Relaxed structures: amorphous C80B15Si5 at 2.049 g/cm³

A learned potential made each cell by melting and quenching, and DFT then relaxed it at 0 K.

A cell of the glass, at a fixed density (B16C83Si5), relaxed in r2SCAN+rVV10:
104
Lattice="10.2022 0 0 0 10.2022 0 0 0 10.2022" pbc="T T T"
C 10.178 0.408 0.259
C 1.571 4.729 0.381
C 4.486 7.292 0.491
C 2.46 5.824 0.658
B 6.936 8.319 0.669
C 9.116 9.761 0.668
B 6.053 2.437 0.865
Si 7.925 6.553 1.216
C 3.018 1.042 1.364
C 0.424 1.364 1.37
Si 7.712 3.315 1.624
C 0.76 4.244 1.593
C 4.148 7.929 1.728
C 1.712 0.728 1.885
C 5.459 1.513 1.904
B 0.451 2.776 1.877
C 7.103 5.066 1.971
B 2.023 6.639 1.987
C 9.505 7.316 2
C 4.161 0.998 2.175
C 0.397 6.542 2.165
C 2.799 7.968 2.219
B 6.563 8.561 2.231
Si 9.142 9.121 2.42
C 0.257 5.13 2.534
C 5.091 8.525 2.55
C 5.934 5.078 2.653
B 9.719 1.5 2.829
C 1.458 10.008 2.846
C 2.404 8.977 3.137
C 5.865 1.361 3.248
C 4.814 5.005 3.187
C 7.538 9.081 3.246
C 2.6 6.034 3.431
C 0.106 10.095 3.489
C 4.586 0.564 3.63
B 8.271 2.601 3.611
C 4.669 9.212 3.776
C 3.64 5.242 3.882
B 10.172 2.663 4.022
C 6.76 2.128 4.078
B 9.994 4.979 4.113
C 1.784 6.599 4.474
B 3.065 8.996 4.541
C 7.072 9.156 4.52
C 9.197 3.751 4.678
C 5.674 8.966 4.798
C 3.983 0.988 4.941
C 1.09 2.09 5.032
C 0.564 6.182 4.951
C 10.175 10.027 4.992
C 6.009 2.661 5.143
C 0.74 0.873 5.332
C 4.478 2.303 5.297
C 3.577 4.738 5.315
C 2.455 7.671 5.265
C 3.151 0.047 5.537
C 3.439 3.286 5.599
C 1.965 3.005 5.759
C 7.777 9.091 5.762
C 3.522 7.03 6.033
C 5.554 8.49 6.069
B 9.178 9.47 6.053
C 0.4 6.999 6.176
C 6.501 3.373 6.304
C 9.055 3.612 6.266
C 3.446 5.617 6.334
C 1.411 8.015 6.313
C 4.611 7.599 6.61
C 6.851 8.649 6.703
C 1.355 3.651 6.808
C 7.777 3.587 6.91
C 2.526 10.18 6.868
B 4.223 2.753 6.972
C 10.164 3.606 7.146
C 9.673 6.71 7.146
C 1.563 9.13 7.197
C 5.521 3.353 7.326
C 3.248 5.294 7.75
B 9.36 9.331 7.764
C 2.745 0.858 7.943
C 3.731 1.852 8.017
B 2.13 4.332 7.998
C 9.011 6.198 8.04
B 4.868 7.065 7.991
C 7.009 8.441 8.088
C 0.599 9.455 8.238
C 7.493 3.637 8.434
C 6.063 3.329 8.603
C 3.842 6.138 8.672
C 5.952 7.739 8.739
C 8.153 9.031 8.703
B 0.01 3.702 8.751
C 2.175 0.751 9.253
C 1.354 4.199 9.293
C 0.904 0.125 9.351
C 4.153 2.009 9.379
Si 8.363 5.237 9.368
C 5.388 2.688 9.702
Si 8.73 2.923 9.704
C 3.551 6.351 10.065
C 5.749 7.73 10.115
C 8.156 9.01 10.101
C 3.122 1.343 10.173

A cell of the glass, at a fixed density (B14C78Si5), relaxed in r2SCAN+rVV10:
97
Lattice="9.9856 0 0 0 9.9856 0 0 0 9.9856" pbc="T T T"
C 0.357 5.846 0.421
C 3.163 2.521 0.509
C 7.984 5.101 0.465
C 3.455 9.16 0.548
C 1.764 2.404 0.695
C 0.749 9.107 0.696
Si 9.419 0.551 0.846
Si 5.641 3.477 0.764
C 4.828 9.316 0.808
B 1.605 6.699 0.919
B 2.821 5.479 1.021
C 9.207 5.456 1.163
B 2.238 9.587 1.335
C 3.935 3.157 1.609
B 6.994 4.688 1.586
Si 7.397 9.724 1.57
C 0.962 7.92 1.708
C 5.567 0.036 1.791
C 1.01 2.522 1.98
C 9.9 1.693 2.142
C 3.372 4.52 2.075
Si 5.13 5.748 2.173
C 9.074 5.464 2.6
C 2.367 0.236 2.691
C 3.579 2.534 2.838
C 5.016 0.539 2.963
C 7.781 4.925 2.95
C 0.479 7.756 3.004
C 3.589 1.066 3.151
B 1.423 3.25 3.27
C 7.955 0.361 3.354
B 9.105 1.416 3.395
C 2.904 3.787 3.385
B 9.957 6.363 3.528
C 5.558 4.89 3.684
C 1.579 0.027 3.817
C 6.942 4.847 4.121
B 0.631 8.843 4.087
C 5.656 0.532 4.253
C 7.051 0.446 4.43
C 3.427 0.985 4.61
C 0.662 3.039 4.624
C 9.501 2.203 4.674
C 3.352 4.199 4.726
C 4.699 4.538 4.718
C 2.149 0.623 4.986
C 0.108 6.077 5.047
C 4.61 0.714 5.275
C 6.858 4.703 5.596
C 0.416 8.511 5.624
B 7.731 0.728 5.813
C 8.866 1.816 5.873
C 2.635 4.138 5.932
C 5.455 4.514 5.872
B 0.137 4.763 5.87
C 1.237 3.546 5.954
C 0.199 7.128 5.953
B 1.881 0.405 6.474
C 4.534 0.587 6.671
C 7.62 4.802 6.776
C 0.751 9.281 6.779
C 4.762 4.598 7.043
C 9.037 4.842 6.976
C 7.266 0.059 7.118
C 9.483 2.142 7.102
C 0.894 2.57 7.081
C 3.338 4.673 7.07
C 3.221 0.874 7.214
B 0.623 7.16 7.433
B 5.778 0.444 7.488
C 6.966 4.891 8.076
C 0.158 8.604 8.12
C 5.527 4.9 8.232
C 2.904 5.48 8.238
C 8.902 1.708 8.33
C 3.038 1.775 8.254
C 1.675 2.3 8.256
C 9.268 5.145 8.336
C 7.636 0.952 8.387
C 1.654 6.375 8.359
Si 8.103 9.029 8.464
C 6.191 1.272 8.714
B 4.52 6.2 8.765
C 0.419 5.647 9.028
C 7.999 5.048 9.06
C 4.613 7.634 9.169
C 3.888 2.078 9.372
C 2.013 7.506 9.363
C 0.96 8.544 9.368
C 9.666 1.74 9.463
C 5.37 2.055 9.496
C 1.011 2.216 9.488
C 4.838 4.681 9.506
C 3.472 5.104 9.557
C 3.337 8.108 9.56
C 5.62 8.432 9.883
C 7.007 8.545 9.959

A cell of the glass, at a fixed density (B16C82Si5), relaxed in r2SCAN+rVV10:
103
Lattice="10.1709 0 0 0 10.1709 0 0 0 10.1709" pbc="T T T"
C 6.422 2.626 0.018
C 6.997 5.153 0.232
C 9.062 6.351 0.298
C 9.994 5.215 0.529
C 9.344 7.716 0.606
B 2.029 9.907 0.607
C 2.132 8.375 0.933
C 1.158 2.209 0.999
Si 4.116 0.77 1.074
B 5.552 2.277 1.207
C 9.567 4.202 1.429
C 7.202 9.827 1.378
C 1.427 0.853 1.637
B 6.367 8.602 1.625
B 8.549 8.826 1.645
C 7.212 5.16 1.69
Si 0.58 8.032 1.897
B 0.419 3.145 1.971
C 5.355 7.595 1.993
Si 3.8 8.697 1.951
C 8.349 4.414 2.112
C 2.776 1.07 2.337
C 9.672 9.462 2.519
C 5.27 6.377 2.706
B 0.369 0.481 2.802
B 5.253 2.401 2.831
C 6.434 5.494 2.81
C 6.841 0.105 2.858
C 3.967 5.944 3.218
C 1.237 3.516 3.3
C 8.634 8.621 3.272
C 5.831 1.016 3.431
C 8.162 4.078 3.448
C 3.554 4.564 3.39
C 0.248 6.929 3.426
C 2.145 4.505 3.583
C 2.921 6.82 3.584
C 3.057 8.249 3.603
C 0.222 2.613 3.698
C 4.36 3.35 3.716
C 7.46 9.35 3.754
B 1.569 6.004 3.881
C 9.142 7.393 3.882
C 7.027 4.742 3.977
Si 2.545 0.784 4.18
B 9.019 3.12 4.165
C 0.623 1.233 4.255
C 2.371 9.122 4.426
C 5.303 0.676 4.713
C 6.795 8.935 4.917
C 4.072 2.966 5.059
C 8.392 7.01 5.082
B 4.167 1.47 5.429
C 6.807 4.578 5.376
C 7.078 7.618 5.381
B 1.299 8.734 5.441
C 5.706 9.683 5.41
C 10.077 0.77 5.477
C 8.409 2.623 5.461
Si 0.838 6.792 5.545
C 7.375 3.398 6.042
C 8.998 1.513 6.102
C 3.712 3.849 6.13
C 9.203 6.613 6.124
C 6.081 7.013 6.128
C 0.275 9.683 6.069
C 6.06 5.507 6.328
B 4.457 5.122 6.567
C 5.04 9.213 6.595
C 3.794 1.099 6.886
C 5.158 7.84 6.87
C 2.957 3.328 7.273
C 9.853 9.288 7.285
C 8.5 1.14 7.385
C 7.002 3.066 7.41
C 4.183 10.027 7.418
C 8.91 6.766 7.535
C 3.745 6.027 7.596
C 3 1.973 7.654
C 6.773 5.351 7.662
C 4.204 7.335 7.823
C 9.021 0.015 8
C 7.502 1.921 8.064
B 9.65 7.97 8.137
C 2.324 4.201 8.219
C 7.821 6.118 8.241
C 6.569 4.107 8.287
C 2.612 5.581 8.279
C 3.65 9.538 8.674
C 3.555 8.144 8.803
B 2.481 1.601 9.051
C 1.854 6.217 9.329
C 8.653 9.752 9.326
C 7.077 1.621 9.417
C 1.545 3.881 9.364
C 9.262 8.512 9.541
C 2.971 0.283 9.64
C 6.535 3.985 9.689
C 7.87 5.97 9.684
B 2.45 7.559 9.788
C 1.59 2.554 9.889
C 1.054 5.164 9.929
B 7.573 0.331 10.131

A cell of the glass, at a fixed density (B16C82Si5), relaxed in r2SCAN+rVV10:
103
Lattice="10.1709 0 0 0 10.1709 0 0 0 10.1709" pbc="T T T"
C 1.15 6.211 0.033
C 7.423 3.781 0.115
C 8.245 5.004 0.155
C 5.069 3.113 0.276
C 3.678 3.281 0.423
C 2.169 5.329 0.612
C 7.944 2.577 0.728
C 0.638 7.453 0.684
C 9.32 2.224 0.939
B 9.906 0.646 1.105
B 0.532 2.657 1.132
C 5.532 2.044 1.196
C 6.928 1.736 1.347
C 8.726 5.151 1.389
B 3.192 2.314 1.557
C 1.73 2.295 1.939
C 4.492 1.497 1.954
C 2.536 5.643 1.989
C 0.883 7.587 2.063
C 7.366 0.85 2.334
C 0.351 0.459 2.586
C 1.798 6.65 2.611
C 8.947 5.143 2.669
C 4.779 0.477 2.997
C 1.281 1.445 3.066
B 6.383 0.068 3.155
Si 8.84 1.389 3.249
C 0.169 8.23 3.255
C 4.083 9.422 3.323
C 10.104 9.553 3.512
Si 3.487 4.988 3.565
B 9.604 5.739 3.895
Si 8.352 3.676 3.952
C 3.649 3.226 4.121
B 1.541 6.555 4.107
C 4.312 8.445 4.054
C 5.265 1.195 4.231
B 5.121 2.726 4.233
Si 5.648 5.312 4.294
C 0.101 7.114 4.314
C 1.587 1.731 4.477
C 6.637 9.354 4.474
C 9.238 0.11 4.606
C 6.427 3.661 4.557
B 5.702 8.064 4.562
C 2.571 2.638 4.914
C 2.45 5.737 4.985
C 6.335 6.754 5.003
B 8.112 9.213 4.976
C 6.132 0.463 5.052
C 9.41 4.774 5.095
C 7.626 6.747 5.605
C 8.464 7.873 5.614
Si 0.368 0.979 5.776
C 9.865 7.43 5.863
B 6.727 3.481 6.117
C 1.865 4.935 6.114
C 8.392 5.543 6.137
C 6.647 1.046 6.202
C 0.314 4.91 6.261
B 2.64 3.432 6.449
C 0.798 8.232 6.437
C 2.644 6.275 6.47
C 7.837 4.284 6.799
C 9.644 6.155 6.755
C 2.012 7.625 6.777
C 0.863 9.663 6.758
C 6.142 2.208 6.881
C 4.091 3.545 7.167
B 4.069 6.132 7.169
C 4.765 2.256 7.338
C 0.415 2.405 7.327
C 0.034 3.925 7.344
C 2.783 8.695 7.4
C 8.781 3.533 7.497
C 2.019 9.916 7.482
C 4.673 4.752 7.579
C 4.836 7.443 7.621
C 4.151 8.684 7.645
B 7.083 1.002 7.677
C 4.144 1.058 7.726
B 2.627 1.111 7.842
C 4.833 9.966 7.804
C 1.866 2.483 7.901
C 6.232 9.916 7.93
C 9.193 2.197 7.951
C 6.203 7.412 8.062
C 6.94 8.686 8.117
C 8.467 1.093 8.374
C 9.532 6.437 8.352
C 0.756 4.472 8.55
C 8.296 8.796 8.527
B 5.824 4.929 8.626
C 6.73 6.206 8.558
C 1.82 3.645 8.943
C 9.232 7.779 8.944
C 0.503 5.747 9.027
C 8.848 10.056 9.019
B 8.139 6.011 9.119
C 6.085 3.902 9.794
C 2.62 4.137 10.03
C 9.961 8.332 10.064
C 9.695 9.759 10.163
